Relaxed surfaces of Cs4CI3 (R-3m)

Miller indices refer to the conventional cell with roughly a = 13.0 Å, c = 16.0 Å. A slab's termination, or an adsorbate's site, needn't be the most stable one. Unless it was free, the lattice is the bulk crystal's, which may come from another functional.

A (11-20) slab (4 C, 16 Cs and 12 I atoms), relaxed in r2SCAN with the first 16 atoms held:
32
Lattice="9.1925 0 0 0.1037 13.0363 0 0 0 26.5028" pbc="T T F"
Cs 2.057 0.06 11.031
Cs 7.239 12.977 11.031
I 0.026 3.259 11.431
I 4.622 3.259 11.431
I 0.078 9.777 11.431
I 4.674 9.777 11.431
Cs 7.187 6.459 11.831
Cs 2.109 6.578 11.831
I 0 0 14.672
Cs 6.989 3.355 14.672
Cs 2.001 3.602 14.672
C 8.878 6.005 14.672
I 4.648 6.518 14.672
C 0.418 7.031 14.672
Cs 7.295 9.434 14.672
Cs 2.307 9.681 14.672
I 4.596 0 7.948
Cs 7.307 2.705 8.117
Cs 1.99 10.331 8.117
I 0.052 6.518 8.158
Cs 2.237 3.033 8.258
Cs 7.059 10.003 8.258
C 0.295 0.556 8.422
C 9.001 12.48 8.422
Cs 7.163 6.437 17.486
Cs 2.133 6.6 17.486
I 4.55 2.895 17.551
I 4.746 10.142 17.551
Cs 7.048 0.015 18.022
Cs 2.248 13.022 18.022
I 9.212 3.237 18.097
I 0.084 9.799 18.097

A (0001) slab (8 C, 32 Cs and 24 I atoms), relaxed in r2SCAN with the first 22 atoms held:
64
Lattice="12.9634 0 0 0 22.4533 0 0 0 27.0543" pbc="T T F"
Cs 6.482 0.462 12.101
Cs 3.641 5.382 12.101
Cs 9.322 5.382 12.101
Cs 0 11.689 12.101
Cs 2.841 16.609 12.101
Cs 10.123 16.609 12.101
Cs 0 0 12.311
Cs 6.482 11.227 12.311
I 3.241 1.871 13.527
I 9.723 1.871 13.527
I 6.482 7.484 13.527
I 3.241 13.098 13.527
I 9.723 13.098 13.527
I 0 18.711 13.527
Cs 6.482 3.742 14.743
Cs 0 14.969 14.743
Cs 0 3.28 14.953
Cs 3.641 9.587 14.953
Cs 9.322 9.587 14.953
Cs 6.482 14.507 14.953
Cs 2.841 20.813 14.953
Cs 10.123 20.813 14.953
I 3.141 17.096 7.983
I 9.661 5.555 8.093
I 12.782 11.197 8.092
Cs 12.619 7.659 9.149
Cs 2.275 13.686 9.251
Cs 6.209 18.574 9.283
Cs 9.042 2.26 9.521
Cs 12.951 18.234 9.528
Cs 3.288 1.928 9.643
Cs 6.579 6.899 9.649
Cs 10.079 13.236 9.572
C 6.02 3.219 10.417
C 12.389 15.28 10.407
I 9.459 20.567 10.607
I 0.124 3.848 10.939
I 3.129 8.958 10.902
I 6.632 15.208 10.936
I 3.402 20.699 10.911
I 9.7 9.26 11.091
C 6.536 3.896 11.346
C 0.101 14.957 11.421
C 6.583 11.239 15.633
C 0.054 22.3 15.708
I 3.219 16.936 15.963
I 9.883 5.497 16.144
I 0.15 10.987 16.118
I 6.606 22.347 16.115
I 9.611 17.237 16.152
I 2.977 5.628 16.447
C 12.501 0.524 16.637
C 5.908 10.915 16.647
Cs 9.77 1.815 17.411
Cs 0.097 19.296 17.405
Cs 2.56 1.482 17.533
Cs 6.469 7.962 17.526
Cs 3.597 12.96 17.482
Cs 12.691 7.621 17.771
Cs 8.757 12.509 17.803
Cs 6.137 18.537 17.906
I 6.301 14.998 18.962
I 3.179 20.64 18.962
I 9.623 9.099 19.071

A (01-12) slab (4 C, 16 Cs and 12 I atoms), relaxed in r2SCAN with the first 16 atoms held:
32
Lattice="9.1925 0 0 0 12.9634 0 0 0 27.0133" pbc="T T F"
C 0.366 0 11.279
Cs 2.057 2.841 11.732
Cs 2.057 10.123 11.732
I 4.596 0 11.792
I 0 6.482 11.792
Cs 7.136 2.841 11.852
Cs 7.136 10.123 11.852
C 8.826 0 12.305
Cs 1.949 0 14.708
Cs 6.937 0 14.955
I 4.57 3.241 15.051
I 9.167 3.241 15.051
Cs 2.204 6.482 15.147
I 4.57 9.723 15.051
I 9.167 9.723 15.051
Cs 7.192 6.482 15.394
I 0.057 3.258 8.341
I 0.057 9.705 8.341
Cs 2.203 6.482 8.513
Cs 7.089 6.482 8.497
Cs 2.333 0 8.667
Cs 7.251 0 8.938
I 4.653 3.568 8.96
I 4.653 9.395 8.96
C 0.277 6.482 17.625
Cs 1.933 3.829 18.247
Cs 1.933 9.134 18.247
I 9.136 0 18.384
Cs 7.122 3.783 18.404
Cs 7.122 9.18 18.404
I 4.535 6.482 18.475
C 8.74 6.482 18.651

A (12-32) slab (6 C, 24 Cs and 18 I atoms), relaxed in r2SCAN with the first 16 atoms held:
48
Lattice="13.0367 0 0 0.0731 15.8917 0 0 0 26.4475" pbc="T T F"
Cs 6.594 4.16 11.939
C 12.594 15.682 12.073
Cs 13.034 12.385 12.334
I 6.518 0 12.368
Cs 0.076 3.507 12.402
I 6.555 7.946 12.368
C 0.516 0.209 12.663
Cs 6.515 11.732 12.797
Cs 10.136 1.141 13.977
Cs 3.181 1.29 14.187
I 3.296 5.302 14.242
I 9.814 5.302 14.242
I 3.332 13.248 14.242
I 9.851 13.248 14.242
Cs 3.411 9.314 14.298
Cs 9.492 9.464 14.508
Cs 6.479 3.161 7.737
C 6.184 6.333 8.193
I 13.094 13.513 8.393
Cs 0.053 9.751 8.508
Cs 6.543 9.235 8.758
Cs 12.996 1.296 9.122
C 6.669 5.727 9.184
I 13.059 5.999 9.289
I 9.626 2.511 10.124
I 3.398 2.559 10.146
Cs 3.649 6.45 10.21
Cs 9.481 6.426 10.338
I 3.225 10.548 10.489
I 9.9 10.463 10.527
Cs 9.941 14.526 10.586
Cs 2.987 14.703 10.799
C 6.053 10.542 15.756
Cs 0.176 14.867 15.838
I 0.053 10.657 15.9
Cs 6.651 14.276 16.037
Cs 13.049 6.839 16.23
I 0.039 2.885 16.262
Cs 6.495 7.491 16.299
C 7.071 11.013 16.329
I 9.631 0.041 17.739
Cs 3.753 11.51 17.703
I 3.553 0.012 17.84
Cs 9.871 3.832 17.871
Cs 9.754 11.719 17.89
Cs 3.197 3.81 17.957
I 9.851 7.675 18.145
I 3.204 7.627 18.187

A (10-14) slab (6 C, 24 Cs and 18 I atoms), relaxed in r2SCAN with the first 16 atoms held:
48
Lattice="12.9634 0 0 0 15.8919 0 0 0 26.5635" pbc="T T F"
Cs 3.641 4.19 11.96
Cs 9.322 4.19 11.96
I 3.241 0.03 12.124
I 9.723 0.03 12.124
I 3.241 7.976 12.124
I 9.723 7.976 12.124
Cs 2.841 11.762 12.288
Cs 10.123 11.762 12.288
C 0 10.423 13.416
Cs 6.482 6.622 13.898
Cs 0 7.128 13.94
I 6.482 2.689 14.009
I 6.482 10.635 14.009
Cs 0 14.142 14.078
Cs 6.482 14.647 14.121
C 0 10.846 14.603
I 3.188 2.426 8.219
I 9.776 2.426 8.219
Cs 3.616 6.393 8.497
Cs 9.347 6.393 8.497
Cs 3.164 14.474 8.468
Cs 9.8 14.474 8.468
I 3.464 10.681 8.558
I 9.499 10.681 8.558
C 6.482 5.901 9.665
Cs 6.482 2.278 10.04
I 0 13.504 10.13
Cs 0 1.594 10.193
Cs 0 9.455 10.237
I 0 5.383 10.442
Cs 6.482 9.074 10.367
C 6.482 5.376 10.811
Cs 2.804 9.427 15.683
Cs 10.159 9.427 15.683
I 3.165 5.281 15.891
I 9.798 5.281 15.891
Cs 3.615 1.127 16.067
Cs 9.349 1.127 16.067
I 3.336 13.162 16.146
I 9.628 13.162 16.146
C 6.482 0.273 16.972
I 0 0.722 17.22
Cs 6.482 3.899 17.629
Cs 0 12.183 17.619
Cs 0 4.54 17.886
C 6.482 0.956 18.03
I 0 8.335 18.102
Cs 6.482 13.618 18.421

A (10-10) slab (6 C, 24 Cs and 18 I atoms), relaxed in r2SCAN with the first 16 atoms held:
48
Lattice="12.9634 0 0 0 16.0114 0 0 0 26.4287" pbc="T T F"
Cs 3.641 11.917 11.932
Cs 9.322 11.917 11.932
I 3.241 0 12.163
I 9.723 0 12.163
I 3.241 8.006 12.163
I 9.723 8.006 12.163
Cs 2.841 4.094 12.394
Cs 10.123 4.094 12.394
Cs 6.482 9.431 13.572
Cs 0 1.452 14.034
C 0 4.707 14.034
I 6.482 5.337 14.034
C 0 5.968 14.034
Cs 0 9.222 14.034
I 6.482 13.343 14.034
Cs 6.482 1.243 14.497
I 3.237 13.628 8.25
I 9.726 13.628 8.25
Cs 3.145 1.468 8.493
Cs 9.819 1.468 8.493
Cs 3.667 9.594 8.601
Cs 9.296 9.594 8.601
I 3.378 5.243 8.655
I 9.585 5.243 8.655
C 6.482 9.862 9.948
Cs 0 14.427 10.125
I 0 2.403 10.18
Cs 6.482 14.06 10.178
Cs 6.482 6.663 10.389
I 0 10.647 10.432
Cs 0 6.5 10.599
C 6.482 10.927 10.62
Cs 2.832 6.639 15.653
Cs 10.132 6.639 15.653
I 3.17 10.771 15.897
I 9.793 10.771 15.897
Cs 3.629 14.857 16.188
Cs 9.335 14.857 16.188
I 3.397 2.787 16.278
I 9.566 2.787 16.278
I 0 15.148 17.224
C 6.482 15.631 17.214
Cs 0 3.911 17.259
Cs 6.482 11.988 17.642
Cs 0 11.409 17.984
I 0 7.631 18.093
C 6.482 14.909 18.245
Cs 6.482 2.141 18.724

A (01-15) slab (8 C, 32 Cs and 24 I atoms), relaxed in r2SCAN with the first 24 atoms held:
64
Lattice="12.9634 0 0 6.4817 19.4574 0 0 0 28.4585" pbc="T T F"
Cs 12.963 1.578 12.38
Cs 10.123 11.135 12.619
Cs 15.804 11.135 12.619
Cs 6.482 1.192 12.708
C 12.963 12.88 12.758
I 3.241 3.325 13.364
I 9.723 3.325 13.364
I 6.482 13.053 13.364
Cs 12.963 5.457 14.021
C 12.963 13.226 13.971
Cs 10.123 14.971 14.11
Cs 15.804 14.971 14.11
Cs 6.482 5.071 14.349
I 3.241 7.655 14.904
I 9.723 7.655 14.904
I 12.963 17.384 14.904
Cs 12.963 10.24 15.459
Cs 3.641 0.339 15.698
Cs 9.322 0.339 15.698
C 6.482 2.084 15.838
Cs 6.482 9.853 15.788
I 12.963 2.257 16.444
I 9.723 11.986 16.444
I 16.204 11.986 16.444
Cs 12.963 7.704 8.174
I 12.963 0.23 8.617
I 3.268 9.616 9.024
I 9.695 9.616 9.024
Cs 6.482 11.855 9.41
Cs 2.581 2.701 9.486
Cs 10.382 2.701 9.486
Cs 12.963 11.962 9.638
C 12.963 5.006 9.74
I 9.648 14.134 10.188
I 16.279 14.134 10.188
I 6.482 4.417 10.377
Cs 6.482 16.5 10.611
C 12.963 4.434 10.863
Cs 2.945 6.418 11.101
Cs 10.019 6.418 11.101
Cs 12.963 15.898 11.272
I 12.963 8.719 11.948
I 9.593 18.434 12.151
I 16.334 18.434 12.151
Cs 6.482 14.001 17.045
Cs 12.963 14.158 17.046
C 6.482 2.413 17.055
Cs 3.601 4.043 17.103
Cs 9.363 4.043 17.103
I 9.494 16.411 17.969
I 16.432 16.411 17.969
I 6.482 6.496 18.298
Cs 12.963 18.883 18.471
Cs 3.864 9.186 18.846
Cs 9.099 9.186 18.846
C 6.482 10.96 18.922
Cs 6.482 19.043 19.106
C 6.482 12.013 19.616
I 12.963 11.161 19.702
I 3.339 1.29 19.821
I 9.625 1.29 19.821
Cs 9.341 13.171 20.048
Cs 16.586 13.171 20.048
Cs 6.482 3.223 20.174

A (01-11) slab (8 C, 32 Cs and 24 I atoms), relaxed in r2SCAN with the first 24 atoms held:
64
Lattice="12.9634 0 0 -6.4817 19.5551 0 0 0 28.4318" pbc="T T F"
C 6.482 11.405 12.245
Cs 6.482 18.69 12.219
Cs 3.641 8.929 12.513
Cs 9.322 8.929 12.513
Cs 0 18.596 12.717
I 6.482 6.555 13.415
I -3.241 16.332 13.415
I 3.241 16.332 13.415
Cs 6.482 14.069 14.114
Cs 3.641 4.181 14.318
Cs 9.322 4.181 14.318
C 6.482 1.705 14.586
Cs 0 13.975 14.612
I 0 2.222 14.947
I -3.241 11.999 14.947
I 3.241 11.999 14.947
C 6.482 2.738 15.309
Cs 6.482 10.023 15.283
Cs 3.641 0.262 15.577
Cs 9.322 0.262 15.577
Cs 0 9.929 15.781
I 3.241 7.666 16.48
I 9.723 7.666 16.48
I 0 17.443 16.48
Cs 2.884 2.39 8.241
Cs 10.08 2.39 8.241
I 6.482 0.34 8.591
I 3.311 9.89 8.606
I 9.652 9.89 8.606
Cs 6.482 11.696 8.608
C 0 1.28 8.671
C 0 0.113 9.149
Cs 0 8.2 9.259
Cs -3.853 17.896 9.3
Cs 3.853 17.896 9.3
Cs 6.482 7.683 9.715
I 6.482 15.209 9.981
I 3.001 5.559 10.406
I 9.963 5.559 10.406
Cs 0 3.204 11.273
Cs -3.59 12.789 11.346
Cs 3.59 12.789 11.346
C 6.482 10.366 11.53
Cs 6.482 3.092 11.629
I 3.25 1.124 11.794
I 9.713 1.124 11.794
I 0 10.855 11.96
Cs 6.482 5.414 17.254
Cs -2.959 15.059 17.327
Cs 2.959 15.059 17.327
C 0 12.741 17.569
Cs 0 5.625 17.873
I 6.482 13.048 17.925
I 3.151 3.279 18.095
I 9.813 3.279 18.095
C 0 13.74 18.339
Cs 6.482 1.281 18.373
Cs -2.605 11.121 18.722
Cs 2.605 11.121 18.722
Cs 0 0.964 18.879
I -3.258 18.35 19.235
I 3.258 18.35 19.235
I 0 8.772 19.81
Cs 0 16.401 20.12

A (02-21) slab (4 C, 16 Cs and 12 I atoms), relaxed in r2SCAN with the first 13 atoms held:
32
Lattice="12.9634 0 0 -6.4817 11.3112 0 0 0 26.469" pbc="T T F"
C 6.482 3.204 11.488
I 0 3.798 11.697
I -3.241 9.454 11.697
I 3.241 9.454 11.697
C 6.482 4.393 11.905
Cs 3.641 2.083 12.833
Cs 9.322 2.083 12.833
Cs 6.482 7.464 12.982
Cs 0 7.509 13.487
I 6.482 0.042 14.345
I -3.241 5.698 14.345
I 3.241 5.698 14.345
Cs 6.482 3.886 15.203
Cs 6.482 3.751 8.248
I 3.302 1.968 8.928
I 9.661 1.968 8.928
I 6.482 7.472 8.893
Cs 0 0.028 9.458
Cs 6.482 0.128 10.32
Cs 3.589 5.552 10.508
Cs 9.374 5.552 10.508
Cs 0 3.77 15.506
Cs -3.02 9.371 15.609
Cs 3.02 9.371 15.609
C 0 6.842 16.981
I 3.305 1.952 17.073
I 9.659 1.952 17.073
I 6.482 7.507 17.131
C 0 8.096 17.125
Cs -2.818 5.817 18.006
Cs 2.818 5.817 18.006
Cs 0 11.189 18.053
